Relaxed surfaces of Li3Sm3Te2O12 (Ia-3d)

Miller indices refer to the conventional cell with roughly a = 12.6 Å. A slab's termination, or an adsorbate's site, needn't be the most stable one. Unless it was free, the lattice is the bulk crystal's, which may come from another functional.

A (110) slab (24 Li, 96 O, 24 Sm and 16 Te atoms), relaxed in r2SCAN with the first 80 atoms held:
160
Lattice="10.7925 0 0 -3.5975 10.1753 0 0 0 32.8737" pbc="T T F"
O 6.719 3.657 12.136
O 5.872 6.518 12.136
Li 4.497 0.636 12.542
Sm 4.497 4.452 12.542
Sm 8.094 5.724 12.542
Li -2.698 9.539 12.542
O 3.396 2.191 12.612
O -1.597 7.984 12.612
O 8.792 1.827 12.823
O 3.799 8.348 12.823
O 6.33 0.956 12.957
O 6.261 9.219 12.957
O 2.275 4.406 13.433
O -0.476 5.769 13.433
Te 1.799 2.544 13.644
Te 7.195 2.544 13.644
Te 0 7.631 13.644
Te 5.396 7.631 13.644
O 1.323 0.681 13.854
O 0.476 9.494 13.854
O 8.06 4.131 14.331
O 4.532 6.044 14.331
O 5.598 3.261 14.465
O 6.994 6.915 14.465
Sm 9.893 0.636 14.745
O 0.201 2.896 14.675
Li -0.899 4.452 14.745
Li 2.698 5.724 14.745
O 1.597 7.279 14.675
Sm 2.698 9.539 14.745
O 7.671 1.43 15.151
O 4.921 8.745 15.151
O 2.663 2.345 15.362
O -0.865 7.83 15.362
Sm 2.698 0 15.847
Li 4.497 2.544 15.847
Sm 6.296 5.088 15.847
Li -2.698 7.631 15.847
O 4.921 0.749 16.332
O -3.122 9.426 16.332
O -0.59 5.01 16.542
O 2.389 5.165 16.542
Li 8.094 1.908 16.948
Sm 0.899 3.18 16.948
Sm 0.899 6.996 16.948
Li 4.497 8.267 16.948
O 9.928 1.388 17.018
O 2.663 8.787 17.018
O 4.806 3.821 17.229
O 7.785 6.355 17.229
O 7.785 3.743 17.363
O 4.806 6.432 17.363
O 1.597 1.069 17.839
O 0.201 9.106 17.839
Te 0 0 18.05
Te 5.396 0 18.05
Te -1.799 5.088 18.05
Te 3.598 5.088 18.05
O 6.994 1.069 18.26
O 5.598 9.106 18.26
O 2.389 3.743 18.737
O -0.59 6.432 18.737
O -0.59 3.821 18.871
O 2.389 6.355 18.871
O 4.532 1.388 19.081
O -2.733 8.787 19.081
Li 2.698 1.908 19.151
Sm 6.296 3.18 19.151
Sm 6.296 6.996 19.151
Li -0.899 8.267 19.151
O 4.806 5.01 19.557
O 7.785 5.165 19.557
O 10.317 0.749 19.768
O 2.275 9.426 19.768
Sm 8.094 0 20.253
Li -0.899 2.544 20.253
Sm 0.899 5.088 20.253
Li 2.698 7.631 20.253
O 8.06 2.345 20.738
O 4.532 7.83 20.738
O 6.677 0.005 7.714
O 5.914 10.171 7.714
Li 0.769 3.244 8.14
O -1.019 3.798 8.066
O 2.818 6.378 8.066
Li 1.03 6.931 8.14
Sm 8.156 1.821 8.264
Sm 4.435 8.354 8.264
O 4.286 1.389 8.512
O -2.487 8.786 8.512
O 1.017 1.483 8.606
O 0.782 8.693 8.606
O 7.456 3.97 9.083
O 5.136 6.205 9.083
Te 5.371 0.032 9.169
Te -3.572 10.143 9.169
O 2.049 4.069 9.333
O -0.25 6.107 9.333
Te 9.032 4.93 9.369
Te 3.559 5.245 9.369
O 6.667 1.336 9.952
O 9.524 1.252 10.022
O 5.924 8.839 9.952
O 3.067 8.923 10.022
Sm 2.713 1.841 10.19
O 4.451 3.8 10.242
O 8.141 6.375 10.242
Sm -0.914 8.334 10.19
Li 6.26 3.167 10.313
Li 6.331 7.008 10.313
O 4.193 0.032 10.737
O -2.395 10.144 10.737
O -1.249 4.258 11.039
O 3.048 5.917 11.039
Sm 8.094 0 11.443
Li -0.84 2.441 11.462
Li 2.639 7.735 11.462
Sm 0.899 5.088 11.568
O 0.935 2.763 11.941
O 0.864 7.412 11.941
O 2.294 1.434 21.053
O -0.495 8.741 21.053
Sm 4.548 0.653 21.33
Li 4.501 4.431 21.339
Li 8.091 5.744 21.339
Sm -2.749 9.523 21.33
O 5.575 2.816 21.366
O 7.016 7.359 21.366
O 0.223 3.219 21.593
O 1.576 6.956 21.593
O 2.676 4.148 21.869
O -0.877 6.027 21.869
O 6.734 0.633 22.24
O 5.857 9.543 22.24
Te 7.195 2.52 22.473
Te 1.756 2.59 22.511
O 7.624 4.391 22.543
O 4.968 5.785 22.543
Te 0.043 7.586 22.511
Te 5.396 7.655 22.473
O 0.95 0.896 23.266
O 0.848 9.279 23.266
Li 9.783 0.748 23.443
O 3.378 1.811 23.387
O -1.579 8.364 23.387
Li 2.808 9.427 23.443
O 8.797 2.25 23.459
O 3.794 7.925 23.459
Sm -1.019 4.441 23.681
Sm 2.818 5.735 23.681
O 6.157 2.744 24.039
O 1.257 3.576 24.045
O 0.542 6.599 24.045
O 6.434 7.432 24.039
Sm 2.698 0 24.405
Li 4.378 3.007 24.408
Sm 6.296 5.088 24.418
Li 8.214 7.168 24.408
O 4.153 4.714 25.033
O 8.438 5.461 25.033

A (110) slab (24 Li, 96 O, 24 Sm and 16 Te atoms), relaxed in r2SCAN:
160
Lattice="10.7925 0 0 -3.5975 10.1753 0 0 0 33.0841" pbc="T T F"
Te 9.673 0.392 7.643
Te 3.296 5.085 7.566
O 8.128 1.42 7.889
O 5.235 8.944 8.006
O 2.184 3.771 8.273
O 4.994 4.953 8.429
O -0.77 5.863 8.37
O 2.49 6.375 8.61
O -1.58 4.757 8.769
O -2.828 8.448 8.843
O 4.704 1.889 8.852
Li 2.919 2.206 8.905
Sm 6.51 2.968 8.852
Li -1.152 7.708 8.893
Sm 6.33 7.07 8.957
O 7.838 5.175 9.111
O 10.251 0.709 9.406
O 2.395 9.526 9.79
Sm 0.849 5.135 9.927
Li 2.672 7.723 9.945
Li 9.871 2.37 10.177
Sm 4.361 10.071 10.257
O 2.235 1.418 10.508
O 8.098 2.323 10.523
O 4.582 7.672 10.473
O -0.45 8.623 10.504
Sm 4.581 0.654 10.792
Sm -2.65 9.467 10.859
Li 8.123 5.667 11.042
O 5.718 2.999 11.103
Li 4.529 4.387 11.096
O 0.227 3.291 11.23
O 7.014 7.168 11.167
O 1.609 6.846 11.294
O 2.697 4.11 11.356
O -0.852 6.031 11.42
O 5.931 9.407 11.961
O 6.697 0.761 12.08
Te 1.828 2.519 12.054
Te 0.017 7.637 12.096
Te 7.217 2.589 12.225
Te 5.437 7.556 12.2
O 7.725 4.438 12.411
O 4.943 5.701 12.402
O 0.947 0.959 12.742
O 0.85 9.214 12.772
O 3.411 1.845 12.897
O -1.598 8.343 12.886
Li 9.943 0.611 13.241
O 8.837 2.208 13.211
Sm 2.706 5.691 13.225
O 3.82 7.965 13.173
Sm -0.869 4.477 13.264
Li 2.651 9.531 13.258
O 1.341 3.653 13.565
O 0.486 6.524 13.619
O 6.357 2.785 13.931
O 6.281 7.4 13.914
Sm 2.717 0.003 14.262
Li 4.507 2.536 14.316
Li -2.663 7.632 14.318
Sm 6.321 5.084 14.419
O 4.082 4.329 14.821
O 8.551 5.84 14.844
O 9.598 0.067 15.039
O 3.03 10.094 15.048
Li 0.931 3.167 15.396
Li 0.92 7.001 15.42
Sm 8.127 1.899 15.479
O -0.906 3.699 15.525
O 2.754 6.472 15.496
Sm 4.506 8.27 15.467
O 4.2 1.25 15.702
O -2.362 8.915 15.697
O 1.214 1.344 15.835
O 0.619 8.824 15.845
O 5.216 6.153 16.345
O 7.421 4.017 16.367
Te 3.619 5.084 16.529
Te -3.578 10.169 16.538
Te 1.818 10.169 16.546
Te -1.777 5.084 16.555
O 2.025 4.017 16.717
O -0.18 6.153 16.739
O 6.61 1.344 17.249
O 6.016 8.824 17.239
O 9.597 1.25 17.383
O 3.035 8.915 17.387
Sm 2.731 1.899 17.605
O 4.491 3.699 17.559
O 8.15 6.472 17.588
Sm -0.89 8.27 17.618
Li 6.327 3.167 17.688
Li 6.316 7.001 17.664
O 4.201 0.067 18.045
O -2.367 10.094 18.037
O 3.155 5.84 18.24
O -1.314 4.329 18.263
Sm 0.925 5.084 18.665
Sm 8.113 0.003 18.822
Li -0.889 2.536 18.768
Li 2.733 7.632 18.766
O 0.961 2.785 19.153
O 0.885 7.4 19.171
O 6.737 3.653 19.519
O 5.882 6.524 19.465
Li 4.547 0.611 19.843
Sm 4.527 4.477 19.82
Li -2.745 9.531 19.826
O 3.44 2.208 19.873
Sm 8.102 5.691 19.859
O -1.576 7.965 19.912
O 8.808 1.845 20.187
O 3.799 8.343 20.198
O 6.343 0.959 20.343
O 6.247 9.214 20.312
O 2.328 4.438 20.673
O -0.453 5.701 20.682
Te 1.821 2.589 20.86
Te 0.041 7.556 20.884
O 1.301 0.761 21.004
Te 7.225 2.519 21.03
Te 5.413 7.637 20.988
O 0.534 9.407 21.123
O 8.093 4.11 21.729
O 4.544 6.031 21.664
O 7.005 6.846 21.79
O 5.623 3.291 21.855
O 1.618 7.168 21.917
O 0.322 2.999 21.981
Li -0.867 4.387 21.989
Li 2.727 5.667 22.043
Sm 2.746 9.467 22.225
Sm 9.977 0.654 22.292
O 7.631 1.418 22.576
O 2.702 2.323 22.561
O -0.814 7.672 22.611
O 4.946 8.623 22.58
Sm -1.035 10.071 22.827
Li 4.474 2.37 22.907
Li -2.725 7.723 23.139
Sm 6.245 5.135 23.157
O -3.001 9.526 23.294
O 4.855 0.709 23.678
O 2.441 5.175 23.973
Sm 0.934 7.07 24.127
O 10.1 1.889 24.232
Li 8.315 2.206 24.179
Sm 1.113 2.968 24.232
Li 4.245 7.708 24.192
O 2.568 8.448 24.241
O 3.816 4.757 24.315
O 7.887 6.375 24.474
O -0.402 4.953 24.655
O 4.626 5.863 24.714
O 7.581 3.771 24.811
O -0.161 8.944 25.079
O 2.731 1.42 25.195
Te 4.276 0.392 25.441
Te 8.692 5.085 25.518

A (100) slab (24 Li, 96 O, 24 Sm and 16 Te atoms), relaxed in r2SCAN with the first 64 atoms held:
160
Lattice="12.4622 0 0 0 12.4622 0 0 0 27.2363" pbc="T T F"
O 8.712 2.779 11.321
O 3.75 3.452 11.321
O 9.981 9.01 11.321
O 2.481 9.683 11.321
O 10.667 0.337 12.006
O 1.795 5.894 12.006
O 8.026 6.568 12.006
O 4.436 12.125 12.006
O 0.634 1.795 12.304
O 11.828 4.436 12.304
O 5.597 8.026 12.304
O 6.865 10.667 12.304
Te 0 0 12.641
Te 6.231 0 12.641
Sm 3.116 1.558 12.641
Li 9.347 1.558 12.641
Li 3.116 4.673 12.641
Sm 9.347 4.673 12.641
Te 0 6.231 12.641
Te 6.231 6.231 12.641
Sm 3.116 7.789 12.641
Li 9.347 7.789 12.641
Li 3.116 10.904 12.641
Sm 9.347 10.904 12.641
O 5.597 1.795 12.978
O 6.865 4.436 12.978
O 0.634 8.026 12.978
O 11.828 10.667 12.978
O 8.026 0.337 13.275
O 4.436 5.894 13.275
O 10.667 6.568 13.275
O 1.795 12.125 13.275
O 9.981 2.779 13.961
O 2.481 3.452 13.961
O 8.712 9.01 13.961
O 3.75 9.683 13.961
Sm 0 3.116 14.199
Li 6.231 3.116 14.199
Li 0 9.347 14.199
Sm 6.231 9.347 14.199
O 12.125 0.634 14.436
O 0.337 5.597 14.436
O 6.568 6.865 14.436
O 5.894 11.828 14.436
O 3.452 1.32 15.122
O 9.01 4.911 15.122
O 2.779 7.551 15.122
O 9.683 11.142 15.122
O 7.551 2.481 15.42
O 4.911 3.75 15.42
O 11.142 8.712 15.42
O 1.32 9.981 15.42
Sm 1.558 0 15.756
Li 4.673 0 15.756
Sm 7.789 0 15.756
Li 10.904 0 15.756
Te 3.116 3.116 15.756
Te 9.347 3.116 15.756
Li 1.558 6.231 15.756
Sm 4.673 6.231 15.756
Li 7.789 6.231 15.756
Sm 10.904 6.231 15.756
Te 3.116 9.347 15.756
Te 9.347 9.347 15.756
O 2.379 2.62 7.824
O 10.083 3.611 7.824
O 3.852 8.852 7.824
O 8.61 9.842 7.824
Li 6.231 3.116 7.978
Li 0 9.347 7.978
Sm 0 3.116 8.105
Sm 6.231 9.347 8.105
O 0.011 0.829 8.244
O 12.451 5.402 8.244
O 6.22 7.06 8.244
O 6.243 11.633 8.244
O 8.945 1.37 8.983
O 3.517 4.861 8.983
O 9.748 7.601 8.983
O 2.714 11.092 8.983
O 4.936 2.411 9.129
O 7.526 3.82 9.129
O 1.295 8.642 9.129
O 11.167 10.051 9.129
Li 1.47 0.101 9.363
Li 10.992 6.13 9.363
Li 4.761 6.332 9.363
Li 7.701 12.361 9.363
Te 3.124 3.073 9.497
Te 9.338 3.158 9.497
Te 3.107 9.304 9.497
Te 9.355 9.389 9.497
Sm 10.863 0.136 9.569
Sm 1.6 6.095 9.569
Sm 7.831 6.367 9.569
Sm 4.632 12.326 9.569
O 11.121 2.528 9.969
O 1.341 3.703 9.969
O 7.573 8.759 9.969
O 4.89 9.934 9.969
O 2.8 1.294 10.227
O 9.662 4.937 10.227
O 3.431 7.525 10.227
O 9.031 11.168 10.227
O 6.571 0.617 10.863
O 5.892 5.614 10.863
O 12.123 6.848 10.863
O 0.339 11.845 10.863
Sm 6.231 3.116 11.031
Sm 0 9.347 11.031
Li 0 3.116 11.11
Li 6.231 9.347 11.11
O 1.332 2.516 16.157
O 11.13 3.715 16.157
O 4.899 8.747 16.157
O 7.563 9.946 16.157
O 9.689 1.294 16.416
O 2.773 4.937 16.416
O 9.004 7.525 16.416
O 3.458 11.168 16.416
O 5.911 0.676 17.123
O 6.551 5.555 17.123
O 0.32 6.907 17.123
O 12.142 11.786 17.123
Sm 6.231 3.116 17.421
Sm 0 9.347 17.421
Li 0 3.116 17.494
Li 6.231 9.347 17.494
O 3.746 2.853 17.591
O 8.716 3.378 17.591
O 2.485 9.085 17.591
O 9.977 9.609 17.591
O 1.882 0.404 18.189
O 10.581 5.827 18.189
O 4.35 6.636 18.189
O 8.113 12.058 18.189
O 11.779 1.747 18.633
O 0.683 4.484 18.633
O 6.914 7.979 18.633
O 5.548 10.715 18.633
Sm 9.43 1.401 18.704
Li 3.237 1.527 18.674
Li 9.225 4.704 18.674
Sm 3.032 4.83 18.704
Sm 9.263 7.632 18.704
Li 2.994 7.758 18.674
Li 9.468 10.935 18.674
Sm 3.199 11.061 18.704
Te 6.238 0.034 18.89
Te 6.225 6.198 18.89
Te 12.456 6.265 18.89
Te 0.007 12.429 18.89
O 7.095 1.779 19.262
O 5.367 4.452 19.262
O 11.598 8.01 19.262
O 0.864 10.683 19.262
O 4.448 0.453 19.497
O 8.014 5.778 19.497
O 1.783 6.684 19.497
O 10.679 12.009 19.497
